Relaxed structures from a DFT study of SiH2I2 adsorbed on hydroxylated bixbyite Y2O3(111), with 3.1 bridging OH per nm²

They can include metastable forms and reference structures, such as a clean host or a free molecule. Learned potentials proposed many of the starting structures, and made any amorphous part.

A slab (H14I2O78SiY48), relaxed in r2SCAN+rVV10 with the first 49 atoms held:
143
Lattice="14.9658 0 0 -7.4829 12.9608 0 0 0 32" pbc="T T F"
H -1.825 3.313 5.002
H 5.525 9.718 5.001
H -3.696 12.884 5
H 0.259 6.599 5.153
H -1.896 9.438 5.152
H 1.629 9.884 5.155
O -1.912 3.443 5.949
O 5.454 9.578 5.948
O -3.539 12.895 5.947
O 0.044 6.606 6.089
O -1.782 9.615 6.089
O 1.737 9.692 6.09
O 3.625 6.319 6.573
O -3.821 6.657 6.573
O 0.195 12.936 6.573
O 10.947 0.073 6.771
O 9.253 3.142 6.771
O 2.075 3.438 6.77
O 5.58 3.372 6.772
O 7.615 6.438 6.772
O 9.425 9.44 6.77
Y -1.958 5.545 7.085
Y 3.656 8.487 7.086
Y -1.699 11.879 7.085
Y 3.739 2.058 7.239
Y 7.326 2.067 7.162
Y 11.31 2.204 7.24
Y 9.509 5.306 7.162
Y 5.612 5.577 7.162
Y 7.397 8.688 7.24
Y 1.765 5.472 7.426
Y -0.001 8.637 7.362
Y -3.624 8.691 7.426
Y 1.857 11.748 7.427
Y 0.221 2.395 7.503
Y -5.519 11.567 7.505
Y 5.295 11.95 7.504
O 1.839 0.818 7.775
O 13.335 1.179 7.775
O 7.274 10.954 7.776
O 5.481 0.798 8.087
O 11.531 4.343 8.086
O -0.264 4.528 8.118
O 5.435 7.81 8.087
O 3.69 10.464 8.118
O -3.429 10.92 8.118
O -1.657 7.545 8.301
O 1.773 7.75 8.301
O -0.12 10.617 8.302
O 7.6 2.285 9.318
O 5.699 5.237 9.302
O 9.172 5.389 9.307
O 11.026 1.927 9.485
O 3.648 2.439 9.476
O 7.779 8.574 9.476
O 2.046 5.156 9.636
O -4.046 8.6 9.638
O 0.22 2.14 9.736
O -5.737 11.687 9.726
O 5.505 12.086 9.745
O 1.997 12.155 9.659
Y 2.104 0.942 10.112
Y 13.078 1.334 10.119
Y 7.254 10.655 10.107
Y 5.63 1.333 10.194
Y 10.988 4.201 10.184
Y 5.833 7.419 10.187
Y 0.021 4.326 10.301
Y 7.475 4.314 10.34
Y -3.747 10.785 10.319
Y 3.732 10.794 10.327
Y 9.158 1.208 10.544
Y 3.969 4.437 10.485
Y 1.878 7.302 10.538
Y 9.345 7.29 10.497
Y -2.112 7.677 10.536
Y 0.216 10.924 10.543
O -0.221 6.48 10.905
O 1.973 9.525 10.915
O -1.77 9.895 10.9
O 4.035 0.021 11.006
O 12.94 3.468 10.982
O 5.481 9.457 10.995
O 7.238 0.075 11.231
O 11.309 6.185 11.183
O 3.938 6.694 11.184
O 5.784 3.229 11.383
O 9.262 3.386 11.391
O 7.383 6.324 11.38
O 1.625 1.106 12.339
O 7.633 10.978 12.314
O 13.07 0.924 12.447
O 0.276 4.098 12.514
O -4.066 10.667 12.514
O 3.768 11.143 12.548
O 3.419 4.271 12.58
O 9.489 7.831 12.595
O 9.657 0.938 12.723
O 1.628 7.464 12.847
O 0.149 10.619 12.809
O -1.84 7.787 12.853
Y -1.651 3.173 13.135
Y -0.208 6.25 13.139
Y 2.151 9.658 13.179
Y 5.641 9.811 13.218
Y -2.011 9.996 13.158
Y -3.881 12.895 13.215
Y 7.462 12.937 13.282
Y 3.633 6.427 13.424
Y 9.226 3.071 13.522
Y 5.412 3.332 13.533
Y -3.745 6.582 13.451
Y 7.621 6.564 13.535
Y 0.065 12.852 13.453
Y 1.951 3.062 13.591
Y 9.178 9.729 13.574
Y 3.83 12.927 13.725
O -2.065 5.155 13.755
O 3.999 8.556 13.843
O 7.301 2.182 13.893
O 9.343 5.235 13.856
O 5.688 5.491 13.905
O -1.956 12.143 13.865
O 3.796 1.958 14.092
O 7.292 8.654 14.068
O -0.052 2.025 14.55
O 11.346 2.697 14.542
O 5.857 11.774 14.462
O -5.707 11.994 14.534
O -3.846 8.813 14.643
O 1.901 11.741 14.577
O 1.849 5.209 14.677
H 5.72 11.768 15.423
H -0.31 2.003 15.477
H 2.052 11.764 15.532
H -5.639 12.167 15.477
H 1.752 5.341 15.624
H -3.703 8.743 15.591
Si 11.464 3.146 16.103
H 12.793 2.849 16.67
I 11.369 5.64 16.717
H 10.269 2.753 16.868
I 4.038 12.838 16.99

A slab (H14I2O78SiY48), relaxed in r2SCAN+rVV10 with the first 49 atoms held:
143
Lattice="14.9658 0 0 -7.4829 12.9608 0 0 0 32" pbc="T T F"
H -1.825 3.313 5.002
H 5.525 9.718 5.001
H -3.696 12.884 5
H 0.259 6.599 5.153
H -1.896 9.438 5.152
H 1.629 9.884 5.155
O -1.912 3.443 5.949
O 5.454 9.578 5.948
O -3.539 12.895 5.947
O 0.044 6.606 6.089
O -1.782 9.615 6.089
O 1.737 9.692 6.09
O 3.625 6.319 6.573
O -3.821 6.657 6.573
O 0.195 12.936 6.573
O 10.947 0.073 6.771
O 9.253 3.142 6.771
O 2.075 3.438 6.77
O 5.58 3.372 6.772
O 7.615 6.438 6.772
O 9.425 9.44 6.77
Y -1.958 5.545 7.085
Y 3.656 8.487 7.086
Y -1.699 11.879 7.085
Y 3.739 2.058 7.239
Y 7.326 2.067 7.162
Y 11.31 2.204 7.24
Y 9.509 5.306 7.162
Y 5.612 5.577 7.162
Y 7.397 8.688 7.24
Y 1.765 5.472 7.426
Y -0.001 8.637 7.362
Y -3.624 8.691 7.426
Y 1.857 11.748 7.427
Y 0.221 2.395 7.503
Y -5.519 11.567 7.505
Y 5.295 11.95 7.504
O 1.839 0.818 7.775
O 13.335 1.179 7.775
O 7.274 10.954 7.776
O 5.481 0.798 8.087
O 11.531 4.343 8.086
O -0.264 4.528 8.118
O 5.435 7.81 8.087
O 3.69 10.464 8.118
O -3.429 10.92 8.118
O -1.657 7.545 8.301
O 1.773 7.75 8.301
O -0.12 10.617 8.302
O 7.562 2.328 9.3
O 5.668 5.228 9.317
O 9.169 5.404 9.298
O 11.027 1.935 9.468
O 3.644 2.44 9.485
O 7.768 8.584 9.477
O -4.042 8.608 9.633
O 1.982 12.162 9.638
O 0.235 2.148 9.745
O 2.051 5.138 9.661
O -5.725 11.685 9.743
O 5.496 12.079 9.735
Y 2.089 0.962 10.079
Y 13.088 1.347 10.11
Y 7.244 10.665 10.119
Y 5.632 1.361 10.176
Y 10.998 4.202 10.186
Y 5.82 7.416 10.195
Y 0.001 4.346 10.349
Y 7.485 4.338 10.342
Y -3.717 10.741 10.308
Y 3.709 10.803 10.348
Y 9.139 1.236 10.457
Y 1.873 7.295 10.54
Y 9.338 7.302 10.481
Y -2.095 7.664 10.532
Y 0.211 10.947 10.535
Y 3.959 4.422 10.552
O -0.219 6.493 10.928
O 1.936 9.536 10.922
O -1.744 9.888 10.928
O 4.029 0.003 10.962
O 12.937 3.48 10.999
O 5.476 9.457 11.016
O 7.183 0.103 11.192
O 11.293 6.194 11.175
O 3.949 6.633 11.225
O 5.807 3.243 11.403
O 9.272 3.404 11.373
O 7.389 6.341 11.381
O 13.17 0.855 12.322
O 7.649 11.004 12.341
O 1.731 1.132 12.413
O 9.569 0.837 12.545
O 0.284 4.146 12.572
O 9.47 7.882 12.568
O -3.966 10.684 12.573
O 3.739 11.125 12.56
O 3.49 4.101 12.73
O 1.683 7.461 12.76
O -1.887 7.811 12.784
O 0.148 10.763 12.815
Y -4.033 12.818 13.027
Y -1.793 3.191 13.227
Y 2.105 9.624 13.217
Y -1.901 9.903 13.237
Y 5.595 9.861 13.225
Y 14.928 0.018 13.302
Y -0.189 6.322 13.262
Y -3.744 6.602 13.422
Y 0.24 12.95 13.385
Y 9.38 3.099 13.53
Y 5.544 3.406 13.538
Y 3.623 6.452 13.456
Y 7.651 6.615 13.533
Y 11.337 0.15 13.588
Y 9.17 9.734 13.609
Y 1.804 3.192 13.737
O -2.083 5.231 13.834
O 7.389 2.208 13.887
O 9.381 5.292 13.896
O 5.736 5.532 13.893
O 3.998 8.564 13.858
O 11.337 2.33 14.062
O 7.284 8.705 14.093
O -1.952 12.303 14.218
O 4.323 1.588 14.33
O -0.207 2.013 14.478
O 5.746 11.897 14.545
O -5.72 11.996 14.524
O 1.758 5.394 14.588
O -3.901 8.723 14.666
O 2.022 12.098 14.699
Si 5.072 0.494 15.317
H -0.073 2.091 15.435
H -5.535 12.298 15.422
H 5.868 11.746 15.487
H 1.717 5.368 15.552
H -3.623 8.728 15.587
H 1.876 11.822 15.608
I -0.026 8.731 15.657
H 6.215 1.039 16.086
H -3.399 12.837 16.241
I 2.119 2.702 16.819

A slab (H14I2O78SiY48), relaxed in r2SCAN+rVV10 with the first 49 atoms held:
143
Lattice="14.9658 0 0 -7.4829 12.9608 0 0 0 32" pbc="T T F"
H -1.825 3.313 5.002
H 5.525 9.718 5.001
H -3.696 12.884 5
H 0.259 6.599 5.153
H -1.896 9.438 5.152
H 1.629 9.884 5.155
O -1.912 3.443 5.949
O 5.454 9.578 5.948
O -3.539 12.895 5.947
O 0.044 6.606 6.089
O -1.782 9.615 6.089
O 1.737 9.692 6.09
O 3.625 6.319 6.573
O -3.821 6.657 6.573
O 0.195 12.936 6.573
O 10.947 0.073 6.771
O 9.253 3.142 6.771
O 2.075 3.438 6.77
O 5.58 3.372 6.772
O 7.615 6.438 6.772
O 9.425 9.44 6.77
Y -1.958 5.545 7.085
Y 3.656 8.487 7.086
Y -1.699 11.879 7.085
Y 3.739 2.058 7.239
Y 7.326 2.067 7.162
Y 11.31 2.204 7.24
Y 9.509 5.306 7.162
Y 5.612 5.577 7.162
Y 7.397 8.688 7.24
Y 1.765 5.472 7.426
Y -0.001 8.637 7.362
Y -3.624 8.691 7.426
Y 1.857 11.748 7.427
Y 0.221 2.395 7.503
Y -5.519 11.567 7.505
Y 5.295 11.95 7.504
O 1.839 0.818 7.775
O 13.335 1.179 7.775
O 7.274 10.954 7.776
O 5.481 0.798 8.087
O 11.531 4.343 8.086
O -0.264 4.528 8.118
O 5.435 7.81 8.087
O 3.69 10.464 8.118
O -3.429 10.92 8.118
O -1.657 7.545 8.301
O 1.773 7.75 8.301
O -0.12 10.617 8.302
O 7.565 2.317 9.307
O 5.663 5.231 9.319
O 9.171 5.401 9.302
O 11.02 1.931 9.475
O 3.64 2.443 9.485
O 7.773 8.577 9.477
O -4.039 8.606 9.636
O 1.989 12.159 9.638
O 0.233 2.145 9.745
O 2.047 5.149 9.659
O -5.739 11.695 9.737
O 5.507 12.08 9.725
Y 2.101 0.963 10.12
Y 13.085 1.345 10.106
Y 7.248 10.662 10.112
Y 5.628 1.34 10.184
Y 10.993 4.194 10.186
Y 5.824 7.413 10.195
Y 0.001 4.327 10.327
Y 7.483 4.325 10.34
Y -3.745 10.774 10.301
Y 3.732 10.808 10.32
Y 9.126 1.217 10.497
Y 3.952 4.42 10.544
Y 1.871 7.306 10.543
Y 9.343 7.299 10.485
Y -2.097 7.678 10.538
Y 0.223 10.945 10.536
O -0.219 6.484 10.914
O 1.973 9.54 10.9
O -1.759 9.906 10.905
O 4.018 0.015 10.983
O 12.934 3.48 10.994
O 5.484 9.45 11.006
O 7.186 0.068 11.183
O 11.313 6.198 11.184
O 3.93 6.649 11.231
O 5.786 3.242 11.391
O 9.271 3.399 11.38
O 7.388 6.332 11.383
O 13.174 0.855 12.314
O 7.628 10.994 12.339
O 1.75 1.174 12.449
O 0.285 4.12 12.547
O -4.071 10.668 12.514
O 3.789 11.143 12.515
O 9.522 0.822 12.594
O 9.474 7.858 12.579
O 3.468 4.123 12.723
O 1.64 7.516 12.809
O -1.832 7.813 12.847
O 0.182 10.655 12.853
Y -1.966 10.01 13.14
Y -3.908 12.798 13.137
Y -1.806 3.164 13.218
Y -0.193 6.263 13.179
Y 2.181 9.698 13.158
Y 5.626 9.869 13.215
Y -0.01 0.024 13.282
Y -3.732 6.595 13.424
Y 9.359 3.074 13.534
Y 5.531 3.429 13.522
Y 3.616 6.472 13.454
Y 7.664 6.602 13.533
Y 0.092 12.907 13.451
Y 11.321 0.142 13.575
Y 9.161 9.734 13.59
Y 1.797 3.174 13.726
O -2.071 5.213 13.842
O -1.985 12.165 13.756
O 7.347 2.247 13.852
O 9.396 5.283 13.904
O 5.723 5.541 13.893
O 4.012 8.578 13.866
O 11.333 2.314 14.067
O 7.281 8.688 14.091
O 4.146 1.783 14.544
O -0.215 1.996 14.461
O 5.759 11.901 14.534
O 1.734 5.438 14.578
O 2.07 11.886 14.646
O -5.704 11.985 14.55
O -3.894 8.75 14.676
H -0.149 2.12 15.422
H 1.678 5.293 15.533
H 5.875 11.757 15.477
H -5.596 12.213 15.479
H -3.732 8.77 15.623
H 1.931 11.802 15.594
Si 4.475 1.456 16.106
I 6.685 0.301 16.715
H 3.556 0.448 16.668
H 4.722 2.687 16.874
I 1.61 3.037 16.992

A slab (H14I2O78SiY48), relaxed in r2SCAN+rVV10 with the first 49 atoms held:
143
Lattice="14.9658 0 0 -7.4829 12.9608 0 0 0 32" pbc="T T F"
H -1.825 3.313 5.002
H 5.525 9.718 5.001
H -3.696 12.884 5
H 0.259 6.599 5.153
H -1.896 9.438 5.152
H 1.629 9.884 5.155
O -1.912 3.443 5.949
O 5.454 9.578 5.948
O -3.539 12.895 5.947
O 0.044 6.606 6.089
O -1.782 9.615 6.089
O 1.737 9.692 6.09
O 3.625 6.319 6.573
O -3.821 6.657 6.573
O 0.195 12.936 6.573
O 10.947 0.073 6.771
O 9.253 3.142 6.771
O 2.075 3.438 6.77
O 5.58 3.372 6.772
O 7.615 6.438 6.772
O 9.425 9.44 6.77
Y -1.958 5.545 7.085
Y 3.656 8.487 7.086
Y -1.699 11.879 7.085
Y 3.739 2.058 7.239
Y 7.326 2.067 7.162
Y 11.31 2.204 7.24
Y 9.509 5.306 7.162
Y 5.612 5.577 7.162
Y 7.397 8.688 7.24
Y 1.765 5.472 7.426
Y -0.001 8.637 7.362
Y -3.624 8.691 7.426
Y 1.857 11.748 7.427
Y 0.221 2.395 7.503
Y -5.519 11.567 7.505
Y 5.295 11.95 7.504
O 1.839 0.818 7.775
O 13.335 1.179 7.775
O 7.274 10.954 7.776
O 5.481 0.798 8.087
O 11.531 4.343 8.086
O -0.264 4.528 8.118
O 5.435 7.81 8.087
O 3.69 10.464 8.118
O -3.429 10.92 8.118
O -1.657 7.545 8.301
O 1.773 7.75 8.301
O -0.12 10.617 8.302
O 7.606 2.29 9.326
O 5.717 5.244 9.298
O 9.169 5.376 9.312
O 11.024 1.924 9.489
O 3.632 2.436 9.462
O 7.783 8.572 9.471
O 2.025 5.163 9.631
O -4.04 8.604 9.641
O 0.221 2.144 9.735
O -5.733 11.678 9.73
O 5.511 12.078 9.738
O 2.003 12.16 9.663
Y 2.102 0.94 10.104
Y 13.082 1.329 10.115
Y 7.257 10.652 10.107
Y 5.629 1.337 10.195
Y 10.988 4.188 10.192
Y 5.838 7.408 10.186
Y 0.01 4.327 10.302
Y -3.74 10.786 10.322
Y 3.738 10.78 10.312
Y 7.481 4.3 10.376
Y 3.962 4.445 10.448
Y 1.866 7.305 10.538
Y 9.339 7.286 10.48
Y -2.11 7.685 10.533
Y 9.15 1.215 10.56
Y 0.233 10.94 10.551
O -0.235 6.481 10.915
O 1.973 9.525 10.914
O -1.749 9.902 10.913
O 4.033 0.016 11.003
O 12.938 3.456 10.998
O 5.499 9.447 10.994
O 7.23 0.073 11.225
O 11.309 6.191 11.172
O 3.927 6.703 11.165
O 5.726 3.254 11.321
O 9.296 3.388 11.444
O 7.39 6.319 11.393
O 1.621 1.083 12.325
O 7.623 10.962 12.339
O 13.106 0.893 12.421
O 0.257 4.113 12.523
O 3.396 4.283 12.541
O -4.048 10.645 12.528
O 3.825 11.14 12.5
O 9.469 7.82 12.579
O 9.632 0.901 12.734
O 1.613 7.459 12.86
O -1.848 7.795 12.865
O 0.187 10.665 12.857
Y -0.226 6.249 13.148
Y -1.643 3.156 13.154
Y 2.19 9.655 13.186
Y 5.651 9.815 13.203
Y -1.971 10.012 13.15
Y -3.883 12.892 13.206
Y 7.475 12.935 13.287
Y 3.626 6.421 13.409
Y -3.766 6.569 13.41
Y 5.374 3.36 13.477
Y 7.628 6.557 13.548
Y 0.05 12.904 13.477
O 7.246 2.255 13.583
Y 9.22 3.027 13.61
Y 1.947 3.06 13.568
Y 9.185 9.709 13.578
Y 3.837 12.926 13.664
O -2.129 5.143 13.765
O 4.029 8.541 13.816
O 9.368 5.228 13.941
O 5.681 5.51 13.887
O -1.96 12.15 13.855
O 3.786 1.958 14.062
O 7.294 8.653 14.095
O 0.005 1.972 14.507
O -5.708 11.97 14.545
O 11.522 2.356 14.579
O 2.285 11.509 14.644
O 5.783 11.84 14.575
O 1.875 5.188 14.674
O -3.925 8.695 14.696
H -0.202 2.15 15.434
H 5.882 11.624 15.506
H 1.992 11.699 15.543
H -5.604 12.18 15.477
H 1.749 5.293 15.621
H -3.77 8.702 15.644
Si 11.55 2.675 16.175
I 8.566 1.12 16.416
H 10.523 3.64 16.599
H 11.716 1.455 16.986
I -1.336 3.921 16.975
